Relaxed point defects in MgHgSn2As4 (I-4)

Each is one defect in a periodic cell, named by the atoms that it adds and removes. Nearby atoms may have rearranged, and its site needn't be the most stable one. Unless it was free, the lattice is the bulk crystal's, which may come from another functional.

Zn in place of one As atom (As23Hg6Mg6Sn12Zn, charge -3), loosely relaxed in r2SCAN+rVV10:
48
Lattice="3.0477 -9.1431 -5.9605 3.0477 9.1431 -5.9605 9.1431 -3.0477 5.9605" pbc="T T T"
Hg 6.044 -2.676 -9.049
Hg 6.125 3.015 -8.778
As 7.594 -4.311 -7.624
As 4.442 -1.449 -7.355
As 10.567 -1.417 -7.429
As 7.635 1.402 -7.365
As 4.486 4.574 -7.395
Sn 6.374 -6.091 -6.179
Mg 3.142 -3.268 -5.99
Mg 9.15 -3.044 -5.976
Mg 3.124 -9.11 -5.917
Sn 6.041 0.013 -5.881
Sn 12.105 0.001 -5.872
Mg 9.132 2.922 -5.874
As 4.712 -4.815 -4.561
As 10.827 -4.399 -4.51
As 7.599 -1.565 -4.469
As 13.744 -1.495 -4.462
As 4.529 1.649 -4.525
As 7.632 4.585 -4.532
As 4.78 7.808 -4.486
As 10.508 1.367 -4.235
Hg 9.225 -6.049 -3.179
Sn 6.395 -8.759 -3.139
Sn 6.103 -3.197 -3.066
Hg 2.993 0.045 -3.116
Sn 12.118 3.018 -2.976
Sn 6.081 3.143 -2.975
Sn 12.172 -2.901 -2.91
Hg 9.04 6.073 -2.8
Hg 8.319 0.053 -2.368
As 4.534 -1.654 -1.645
As 10.616 -7.674 -1.496
As 7.608 -4.724 -1.504
As 10.524 -1.471 -1.494
As 1.553 1.556 -1.483
As 10.748 4.586 -1.396
Zn 7.088 1.89 -1.009
Mg 6.41 -0.567 -0.279
Sn 9.248 -3.218 -0.03
Sn 3.033 -3.043 -0.015
Mg 12.054 0.005 0.01
Sn 9.129 3.024 -0.005
As 5.28 1.548 0.76
As 10.741 -4.795 1.44
As 7.745 -1.75 1.554
As 10.692 1.6 1.553
Sn 9.157 -0.002 2.96

Zn in place of one As atom (As23Hg6Mg6Sn12Zn, charge +3), relaxed in r2SCAN+rVV10:
48
Lattice="3.0477 -9.1431 -5.9605 3.0477 9.1431 -5.9605 9.1431 -3.0477 5.9605" pbc="T T T"
Hg 6.175 -2.824 -8.914
As 7.614 -4.539 -7.468
As 10.592 -1.421 -7.501
As 7.599 1.582 -7.504
As 4.477 -1.456 -7.413
As 4.47 4.572 -7.438
Sn 6.07 -6.06 -5.987
Mg 15.132 -3.027 -6.016
Mg 9.072 -2.929 -6.01
Sn 6.086 0.087 -6.007
Mg 3.035 -3.03 -5.929
Mg 3.088 3.158 -5.777
As 10.588 -4.509 -4.629
As 13.693 -1.456 -4.558
As 7.623 4.602 -4.582
As 4.577 7.721 -4.593
As 7.63 -7.536 -4.519
As 4.576 -4.529 -4.519
As 7.546 -1.48 -4.478
As 10.61 1.573 -4.474
As 4.684 1.604 -4.385
Sn 12.225 -3.058 -3.156
Sn 6.065 -9.043 -3.058
Hg 9.318 -0.209 -3.076
Hg 2.999 -6.011 -3.012
Hg 9.205 -6.013 -3.012
Sn 6.077 -3.05 -3
Hg 2.993 0.123 -3.05
Sn 12.139 3.065 -2.972
Sn 6.216 3.154 -2.919
Hg 9.015 6.11 -2.95
As 4.49 -1.552 -1.59
As 7.577 -4.575 -1.515
As 1.474 1.552 -1.472
As 10.593 4.558 -1.513
As 10.625 -7.538 -1.428
As 10.781 -1.579 -1.325
Sn 8.768 3.007 -0.391
Sn 2.972 -3.037 -0.064
Zn 9.138 0.169 -0.117
Sn 9.077 -9.094 -0.026
Mg 6.068 -6.104 -0.04
Sn 9.143 -3.169 -0.011
Mg 5.808 -0.203 0.117
As 7.764 -1.369 1.357
As 10.498 1.688 1.424
As 10.656 -4.605 1.518
Sn 9.151 0.136 3.082

Zn in place of one As atom (As23Hg6Mg6Sn12Zn, charge -2, atomic moments summing to 0.5 μB), relaxed in r2SCAN+rVV10:
48
Lattice="3.0477 -9.1431 -5.9605 3.0477 9.1431 -5.9605 9.1431 -3.0477 5.9605" pbc="T T T"
Hg 6.026 -2.738 -8.995
Hg 6.116 3.04 -8.895
As 7.617 -4.332 -7.595
As 10.643 -1.441 -7.454
As 7.716 1.499 -7.463
As 4.471 -1.379 -7.386
As 4.497 4.535 -7.436
Sn 6.298 -6.049 -6.162
Mg 3.141 -3.165 -6.01
Mg 9.173 -3.021 -5.975
Sn 6.139 0.039 -5.955
Sn 6.087 6.03 -5.998
Sn 12.15 0.056 -5.915
Mg 9.211 2.927 -5.863
As 8.125 -7.566 -4.988
As 4.687 -4.712 -4.576
As 4.593 1.639 -4.582
As 10.83 -4.403 -4.518
As 7.647 -1.518 -4.463
As 13.758 -1.5 -4.539
As 7.631 4.528 -4.519
As 4.73 7.729 -4.536
As 10.55 1.336 -4.256
Sn 6.34 -8.947 -3.158
Hg 3.047 0.066 -3.156
Hg 9.226 -5.967 -3.107
Sn 6.113 -3.141 -3.065
Sn 12.179 -2.86 -2.957
Sn 12.139 2.998 -3.009
Sn 6.08 3.095 -2.949
Hg 9.084 5.991 -2.82
Hg 8.145 -0.119 -2.179
As 4.507 -1.649 -1.625
As 10.657 -7.623 -1.513
As 7.601 -4.647 -1.477
As 10.52 -1.431 -1.529
As 1.573 1.551 -1.513
As 10.741 4.511 -1.393
Zn 7.043 1.85 -0.934
Mg 6.233 -0.552 -0.092
Sn 9.253 -3.157 -0.025
Mg 0.078 0.013 -0.022
Mg 12.074 -0.007 -0.01
Sn 9.124 2.979 0.029
As 10.728 -4.746 1.439
As 10.718 1.566 1.549
As 7.743 -1.736 1.59
Sn 9.165 0.007 2.966

Zn in place of one As atom (As63Hg16Mg16Sn32Zn, charge -1), relaxed in r2SCAN+rVV10:
128
Lattice="0 -12.1908 -11.9211 -12.1908 0 -11.9211 12.1908 0 -11.9211" pbc="T T T"
Hg 0.011 -9.179 -32.708
As 1.565 -10.699 -31.227
Sn 6.037 -12.118 -29.735
Mg 3.089 -9.225 -29.675
As -1.601 -10.628 -28.436
As 1.458 -7.66 -28.361
As 4.422 -10.827 -28.083
Hg -3.057 -12.155 -26.851
Sn -0.09 -9.177 -26.871
Sn 6.003 -9.178 -26.824
Hg 3.015 -6.209 -26.771
Zn 1.61 -10.284 -25.366
As -1.535 -7.583 -25.386
As -4.593 -10.65 -25.32
As 7.564 -10.64 -25.301
As 1.505 -4.558 -25.328
As 4.631 -7.615 -25.239
Sn -9.132 -9.157 -23.851
Sn -2.985 -9.149 -23.892
Mg -6.052 -6.157 -23.862
Mg 0.028 -6.144 -23.884
Sn 9.133 -9.154 -23.83
Sn -3.042 -3.066 -23.845
Sn 3.084 -9.12 -23.707
As -1.355 -10.749 -22.572
As -7.617 -10.698 -22.377
As 10.657 -10.694 -22.364
As -4.535 -7.671 -22.382
As 7.631 -7.589 -22.36
As -1.512 -4.63 -22.402
As 1.522 -1.517 -22.38
As 4.669 -10.648 -22.296
As 1.588 -7.515 -22.314
As 4.595 -4.531 -22.345
Sn -2.958 -12.151 -20.957
Sn 3.105 -12.176 -20.881
Hg 0.021 -9.16 -20.931
Sn -9.14 -6.152 -20.864
Sn -3.037 -6.133 -20.895
Hg -0.006 -3.085 -20.851
Hg -6.095 -9.158 -20.809
Sn 3.058 -6.003 -20.826
Hg -6.093 -3.067 -20.835
Hg 6.149 -9.103 -20.737
As -4.516 -10.704 -19.368
As 1.561 -10.682 -19.384
As -1.537 -7.659 -19.39
As 10.649 -7.564 -19.383
As -4.544 -4.636 -19.366
As 7.662 -4.574 -19.355
As -1.578 -1.535 -19.394
As 7.665 -10.728 -19.338
As -7.672 -7.667 -19.309
As 4.538 -7.56 -19.335
As 1.542 -4.549 -19.29
As 4.554 -1.464 -19.338
Mg 9.119 -9.103 -17.968
Sn 0.027 -12.183 -17.889
Mg -3.037 -9.167 -17.893
Mg 3.059 -9.154 -17.909
Sn -6.107 -6.128 -17.885
Sn 0 -6.148 -17.904
Sn 6.103 -6.077 -17.876
Mg -9.126 -3.079 -17.879
Mg -3.048 -3.086 -17.912
Mg 3.093 -3.036 -17.879
Sn -6.087 -0.036 -17.883
Sn -0.054 -0.023 -17.902
As 1.444 -1.631 -16.476
As -1.524 -10.682 -16.405
As 4.586 -10.665 -16.434
As -4.63 -7.72 -16.426
As 1.53 -7.664 -16.418
As 7.628 -7.628 -16.435
As -1.592 -4.678 -16.444
As -7.64 -4.618 -16.396
As 4.582 -4.558 -16.396
As 10.672 -4.533 -16.438
As -4.574 -1.584 -16.423
As 7.593 -1.531 -16.436
Sn -0.052 -3.162 -14.995
Sn -0.006 -9.162 -14.923
Sn 6.111 -9.153 -14.946
Hg -3.126 -6.202 -14.867
Hg 3.033 -6.1 -14.859
Hg 9.099 -6.034 -14.883
Sn -6.111 -3.082 -14.938
Sn 6.081 -3.023 -14.91
Hg -9.135 -0.001 -14.873
Hg 9.093 -0.015 -14.847
Hg 2.325 -0.299 -14.348
As -1.495 -1.569 -13.498
As 1.494 -10.663 -13.391
As -1.498 -7.658 -13.382
As 4.61 -7.657 -13.412
As -4.592 -4.556 -13.399
As 1.484 -4.567 -13.386
As 7.565 -4.536 -13.39
As -7.577 -1.551 -13.404
As 4.533 -1.544 -13.434
As 10.691 -1.548 -13.395
Mg 0.219 -0.191 -12.146
Sn -3.024 -3.032 -11.96
Mg 6.038 -0.011 -11.956
Mg -6.075 -6.053 -11.896
Mg 0.01 -6.119 -11.927
Sn 3.121 -3.116 -11.913
Sn -9.138 -3.048 -11.93
Mg -6.086 -0.002 -11.943
Mg 12.181 -0.008 -11.926
As 1.524 -7.639 -10.451
As -1.501 -4.562 -10.482
As -4.521 -1.48 -10.478
As 7.592 -1.526 -10.493
As 4.608 -4.68 -10.437
As 1.61 -1.544 -10.446
Sn -3.031 -6.058 -8.984
Sn -9.159 0 -8.96
Sn 9.114 -0.028 -8.991
Hg -6.057 -2.973 -8.882
Hg 0.003 -3.02 -8.906
As 1.574 -4.583 -7.46
As -1.542 -1.479 -7.445
As 4.546 -1.535 -7.426
Sn 0.013 -6.072 -5.983
Mg -3.05 -3.017 -5.977
As 1.536 -1.549 -4.503
Sn 0.003 -3.047 -3.005

Zn in place of one As atom (As63Hg16Mg16Sn32Zn, charge +1), relaxed in r2SCAN+rVV10:
128
Lattice="0 -12.1908 -11.9211 -12.1908 0 -11.9211 12.1908 0 -11.9211" pbc="T T T"
Hg 0.012 -9.11 -32.725
As 1.552 -10.67 -31.254
Sn 6.084 -12.159 -29.773
Sn -0.074 -12.15 -29.849
As -1.675 -10.629 -28.472
As 4.551 -10.557 -28.298
As 1.444 -7.627 -28.315
Sn -0.077 -9.292 -26.946
Hg -3.132 -12.132 -26.847
Hg -2.986 -6.101 -26.782
Hg -9.13 -12.169 -26.748
Hg 3.009 -6.159 -26.736
Zn 1.774 -10.438 -25.565
As -1.44 -7.701 -25.358
As -4.613 -10.626 -25.293
As 7.61 -10.63 -25.28
As 1.497 -4.548 -25.285
As 4.589 -7.658 -25.233
Sn -3.031 -9.118 -23.858
Mg 0.063 -6.189 -23.871
Mg -6.098 -12.181 -23.838
Mg 6.161 -12.168 -23.775
Mg -6.075 -6.083 -23.834
Sn -2.999 -3.079 -23.832
Sn 3.231 -9.333 -23.709
As -7.621 -10.669 -22.37
As 10.682 -10.661 -22.351
As 1.653 -7.658 -22.407
As -4.551 -7.599 -22.367
As 7.652 -7.546 -22.36
As -1.473 -4.655 -22.399
As 1.53 -1.493 -22.369
As -1.485 -10.593 -22.342
As 4.588 -4.546 -22.345
As 4.786 -10.686 -22.157
Sn -9.15 -12.167 -20.876
Sn -3.025 -12.146 -20.871
Sn -3.026 -6.099 -20.873
Sn 3.086 -6.085 -20.867
Hg 0.026 -3.086 -20.865
Sn -3.023 -0.014 -20.887
Sn 3.126 -12.177 -20.814
Hg -6.102 -9.124 -20.832
Hg 0.096 -9.039 -20.786
Hg -6.068 -3.031 -20.785
Hg 6.104 -3.009 -20.782
Hg 6.255 -9.012 -20.659
As 10.642 -7.534 -19.377
As -1.536 -1.549 -19.383
As -4.551 -10.656 -19.337
As 1.581 -10.678 -19.335
As 7.691 -10.743 -19.308
As -7.648 -7.594 -19.341
As -1.541 -7.594 -19.322
As 4.564 -7.552 -19.291
As -4.521 -4.602 -19.334
As 1.573 -4.583 -19.337
As 7.669 -4.542 -19.328
As 4.529 -1.467 -19.325
Mg 9.077 -9.033 -17.967
Sn 0.032 -12.178 -17.859
Mg -9.201 -9.074 -17.877
Mg -3.032 -9.147 -17.866
Mg 3.069 -9.138 -17.87
Sn -6.093 -6.095 -17.868
Sn 0.015 -6.08 -17.861
Mg -3.034 -3.048 -17.882
Mg 3.032 -2.996 -17.86
Sn -6.097 -0.014 -17.852
Sn 6.104 -6.024 -17.842
Mg -9.142 -3.076 -17.83
As -1.492 -10.634 -16.398
As 4.583 -10.647 -16.393
As -4.564 -7.635 -16.406
As 1.544 -7.618 -16.403
As 7.613 -7.59 -16.395
As -7.637 -4.614 -16.366
As -1.515 -4.548 -16.392
As 4.578 -4.483 -16.381
As 10.672 -4.515 -16.408
As -4.591 -1.579 -16.409
As 1.425 -1.486 -16.39
As 7.635 -1.479 -16.384
Hg 3.257 -0.236 -15.043
Sn -6.071 -9.094 -14.857
Sn 0.019 -9.118 -14.905
Sn 6.101 -9.122 -14.918
Hg 3.091 -6.095 -14.87
Sn -6.116 -3.072 -14.908
Sn -0.018 -3.054 -14.868
Sn -12.174 -3.038 -14.904
Sn 6.159 -3.031 -14.895
Hg -2.997 -12.154 -14.818
Hg -3.049 -6.1 -14.848
As 1.501 -10.625 -13.371
As -1.48 -7.62 -13.373
As 4.621 -7.621 -13.373
As 7.629 -4.565 -13.381
As -4.592 -4.543 -13.378
As 1.521 -4.549 -13.387
As -7.577 -1.542 -13.377
As -1.538 -1.483 -13.443
As 10.72 -1.542 -13.366
As 4.675 -1.547 -13.309
Mg 0.007 -12.169 -11.915
Sn -3.03 -9.119 -11.893
Sn 3.053 -9.118 -11.909
Mg -6.097 -6.063 -11.898
Mg 0.013 -6.079 -11.916
Sn 3.071 -3.063 -11.906
Sn -9.137 -3.034 -11.909
Sn -3.062 -2.995 -11.919
Mg -0.142 -0.14 -11.764
As -1.497 -4.515 -10.481
As 1.615 -1.451 -10.456
As 1.537 -7.578 -10.439
As 4.6 -4.574 -10.426
As -4.563 -1.467 -10.425
As 7.666 -1.546 -10.444
Sn -3.021 -6.01 -8.973
Sn 3.058 -6.073 -8.947
Hg 0.014 -2.989 -8.906
As 1.561 -4.548 -7.44
As -1.535 -1.467 -7.422
As 4.548 -1.547 -7.37
Sn -0.003 -6.048 -5.967
Mg -3.038 -2.994 -5.949
As 1.543 -1.528 -4.464

Zn in place of one As atom (As63Hg16Mg16Sn32Zn, atomic moments summing to 0.5 μB), relaxed in r2SCAN+rVV10:
128
Lattice="0 -12.1908 -11.9211 -12.1908 0 -11.9211 12.1908 0 -11.9211" pbc="T T T"
Hg 0.001 -9.123 -32.722
As 1.55 -10.665 -31.251
Sn -0.073 -12.153 -29.838
Mg 3.021 -9.121 -29.749
As -1.638 -10.599 -28.448
As 1.435 -7.645 -28.318
As 4.507 -10.667 -28.249
Hg -3.105 -12.127 -26.87
Sn -0.072 -9.258 -26.859
Hg -9.137 -12.167 -26.766
Hg 9.145 -12.167 -26.753
Sn 6.053 -9.13 -26.795
Hg 3.008 -6.176 -26.757
Hg -3.024 -6.067 -26.793
Zn 1.745 -10.501 -25.538
As -1.488 -7.637 -25.364
As -4.61 -10.627 -25.311
As 7.584 -10.626 -25.289
As 1.495 -4.54 -25.311
As 4.566 -7.662 -25.233
Sn -3.03 -9.112 -23.874
Mg 0.036 -6.147 -23.875
Mg -6.095 -12.173 -23.849
Mg 6.116 -12.167 -23.797
Mg -6.075 -6.097 -23.845
Sn -3.021 -3.067 -23.837
Sn 3.098 -9.272 -23.715
As -7.625 -10.668 -22.372
As 10.662 -10.661 -22.359
As -1.441 -10.641 -22.447
As -4.561 -7.616 -22.37
As 1.602 -7.587 -22.37
As 7.634 -7.549 -22.37
As -1.495 -4.628 -22.391
As 4.581 -4.536 -22.358
As 1.518 -1.491 -22.374
As 4.716 -10.647 -22.223
Sn -9.161 -12.164 -20.881
Sn -2.993 -12.146 -20.919
Sn -3.041 -6.101 -20.883
Sn 3.061 -6.046 -20.863
Sn 3.111 -12.162 -20.847
Hg -6.098 -9.135 -20.81
Hg 0.033 -9.078 -20.846
Hg 0.007 -3.065 -20.846
Hg -6.09 -3.036 -20.806
Hg 6.202 -9.039 -20.701
As -4.523 -10.675 -19.361
As 1.562 -10.663 -19.364
As 10.631 -7.537 -19.383
As -1.562 -1.523 -19.382
As 7.67 -10.724 -19.326
As -7.667 -7.613 -19.332
As -1.555 -7.604 -19.342
As 4.545 -7.544 -19.319
As -4.544 -4.607 -19.346
As 1.556 -4.562 -19.322
As 7.662 -4.548 -19.346
As 4.543 -1.459 -19.347
Mg 9.084 -9.054 -17.965
Sn 0.025 -12.163 -17.876
Sn -6.11 -12.146 -17.856
Mg -3.047 -9.144 -17.875
Mg 3.058 -9.133 -17.895
Sn -6.113 -6.099 -17.873
Sn -0.001 -6.092 -17.878
Sn 6.095 -6.038 -17.863
Mg -9.146 -3.064 -17.855
Mg -3.05 -3.054 -17.898
Mg 3.07 -3.011 -17.888
Sn -6.103 -0.009 -17.869
As 1.427 -1.553 -16.466
As -1.515 -10.643 -16.403
As 4.575 -10.641 -16.413
As -4.611 -7.666 -16.41
As 1.529 -7.628 -16.415
As 7.61 -7.593 -16.413
As -7.65 -4.6 -16.378
As -1.556 -4.587 -16.41
As 4.574 -4.508 -16.39
As 10.672 -4.515 -16.426
As -4.595 -1.57 -16.42
As 7.622 -1.502 -16.409
Sn 0 -9.125 -14.916
Sn 6.097 -9.123 -14.931
Hg -3.094 -6.136 -14.862
Hg 3.056 -6.092 -14.868
Sn -6.12 -3.064 -14.92
Sn -0.035 -3.072 -14.932
Sn 6.131 -3.03 -14.906
Hg 2.984 -0.201 -14.841
As -1.516 -1.489 -13.474
As 1.489 -10.629 -13.38
As -1.495 -7.622 -13.381
As 4.608 -7.624 -13.39
As 7.607 -4.553 -13.388
As -4.596 -4.536 -13.389
As 1.5 -4.536 -13.4
As -7.582 -1.532 -13.387
As 10.701 -1.535 -13.379
As 4.652 -1.553 -13.347
Mg 0.023 -0.083 -11.952
Mg -0.01 -12.17 -11.919
Sn -3.05 -9.121 -11.905
Sn 3.048 -9.124 -11.918
Mg -6.109 -6.062 -11.917
Mg 0.011 -6.079 -11.934
Sn 3.08 -3.065 -11.919
Sn -9.148 -3.028 -11.921
Sn -3.038 -2.995 -11.947
As 1.522 -7.59 -10.451
As -1.496 -4.522 -10.489
As -4.544 -1.467 -10.456
As 1.602 -1.465 -10.467
As 7.632 -1.532 -10.459
As 4.589 -4.6 -10.438
Sn 3.049 -6.095 -8.952
Sn -3.029 -6.017 -8.988
Sn 9.14 -0.008 -8.977
Hg -6.077 -2.996 -8.883
Hg 0.01 -2.989 -8.91
As 1.561 -4.56 -7.449
As -1.538 -1.463 -7.436
As 4.536 -1.528 -7.397
Sn -0.001 -6.061 -5.972
Mg -3.041 -3 -5.968
As 1.533 -1.52 -4.483
Sn 0.006 -3.028 -2.997

Zn in place of one As atom (As63Hg16Mg16Sn32Zn, charge +2, atomic moments summing to 0.6 μB), relaxed in r2SCAN+rVV10:
128
Lattice="0 -12.1908 -11.9211 -12.1908 0 -11.9211 12.1908 0 -11.9211" pbc="T T T"
Hg 0.009 -9.121 -32.74
As 1.55 -10.676 -31.263
Sn -0.064 -12.165 -29.857
Sn 6.071 -12.167 -29.769
As -1.667 -10.665 -28.464
As 4.545 -10.561 -28.29
As 1.446 -7.642 -28.326
Sn -0.087 -9.279 -26.949
Hg -9.132 -12.17 -26.761
Hg -3.131 -12.152 -26.831
Hg -2.99 -6.085 -26.793
Hg 3.004 -6.136 -26.77
Zn 1.823 -10.42 -25.603
As -1.449 -7.704 -25.36
As -4.607 -10.634 -25.29
As 7.608 -10.636 -25.294
As 4.583 -7.638 -25.257
As 1.496 -4.552 -25.297
Sn -3.028 -9.125 -23.851
Mg 0.058 -6.176 -23.874
Mg 6.17 -12.176 -23.792
Mg -6.077 -6.094 -23.83
Sn -3 -3.08 -23.833
Sn 3.236 -9.282 -23.71
As -7.623 -10.679 -22.374
As 10.68 -10.674 -22.356
As 1.637 -7.655 -22.407
As -4.554 -7.609 -22.367
As 7.654 -7.555 -22.375
As -1.479 -4.654 -22.4
As 4.583 -4.559 -22.355
As 1.533 -1.5 -22.372
As -1.485 -10.607 -22.343
As 4.773 -10.696 -22.188
Sn -9.146 -12.178 -20.873
Sn -3.032 -12.155 -20.87
Sn -3.032 -6.1 -20.877
Sn 3.083 -6.086 -20.865
Hg 0.026 -3.085 -20.871
Sn -3.024 -0.022 -20.885
Sn 3.12 -12.171 -20.814
Hg -6.105 -9.137 -20.837
Hg 0.086 -9.051 -20.794
Hg -6.073 -3.041 -20.792
Hg 6.105 -3.018 -20.801
Hg 6.242 -9.011 -20.694
As 10.649 -7.553 -19.376
As -1.536 -1.559 -19.387
As -4.561 -10.669 -19.337
As 1.57 -10.676 -19.339
As 7.679 -10.736 -19.324
As -7.646 -7.607 -19.345
As -1.545 -7.598 -19.334
As 4.56 -7.564 -19.303
As -4.529 -4.606 -19.337
As 1.564 -4.59 -19.345
As 7.659 -4.557 -19.336
As 4.533 -1.482 -19.331
Mg 9.093 -9.04 -17.953
Sn 0.027 -12.185 -17.862
Mg -3.035 -9.153 -17.877
Mg -9.198 -9.087 -17.885
Mg 3.067 -9.14 -17.871
Sn -6.096 -6.102 -17.872
Sn 0.011 -6.089 -17.867
Mg -3.038 -3.054 -17.884
Mg 3.041 -3.017 -17.873
Sn 6.109 -6.044 -17.842
Mg -9.141 -3.068 -17.848
Sn -6.089 -0.016 -17.847
As -1.5 -10.641 -16.406
As 4.583 -10.649 -16.399
As -4.566 -7.643 -16.416
As 1.537 -7.626 -16.408
As 7.618 -7.605 -16.391
As -7.639 -4.607 -16.385
As -1.518 -4.558 -16.4
As 4.579 -4.5 -16.388
As 10.67 -4.518 -16.414
As -4.59 -1.587 -16.404
As 1.432 -1.505 -16.401
As 7.626 -1.494 -16.391
Hg 3.242 -0.242 -15.045
Sn -6.073 -9.092 -14.859
Sn 0.014 -9.126 -14.907
Sn 6.101 -9.131 -14.91
Hg -3.049 -6.11 -14.862
Hg 3.087 -6.106 -14.88
Sn -6.119 -3.076 -14.906
Sn -0.012 -3.071 -14.879
Sn 6.152 -3.042 -14.893
Hg -3.009 -12.165 -14.836
As 1.501 -10.633 -13.377
As -1.487 -7.624 -13.38
As 4.616 -7.624 -13.376
As -4.589 -4.556 -13.391
As 1.527 -4.558 -13.389
As 7.624 -4.573 -13.377
As -7.585 -1.546 -13.384
As -1.532 -1.507 -13.449
As 10.709 -1.539 -13.37
As 4.664 -1.552 -13.312
Mg 0.011 -12.178 -11.919
Sn -3.027 -9.131 -11.9
Sn 3.053 -9.126 -11.912
Mg -6.09 -6.063 -11.905
Mg 0.012 -6.088 -11.921
Sn 3.071 -3.07 -11.901
Sn -9.14 -3.04 -11.913
Sn -3.06 -3.013 -11.924
Mg -6.098 0.001 -11.92
Mg -0.153 -0.151 -11.773
As -1.503 -4.534 -10.479
As 1.612 -1.448 -10.465
As 1.536 -7.586 -10.444
As 4.595 -4.584 -10.422
As 7.657 -1.552 -10.446
As -4.563 -1.482 -10.432
Sn -3.021 -6.028 -8.964
Sn 3.055 -6.085 -8.941
Hg 0.011 -2.984 -8.929
As 1.551 -4.551 -7.448
As -1.537 -1.478 -7.429
As 4.556 -1.539 -7.381
Sn -0.006 -6.051 -5.968
Mg -3.043 -3.004 -5.96
As 1.539 -1.536 -4.469
Sn 0.011 -3.036 -2.981
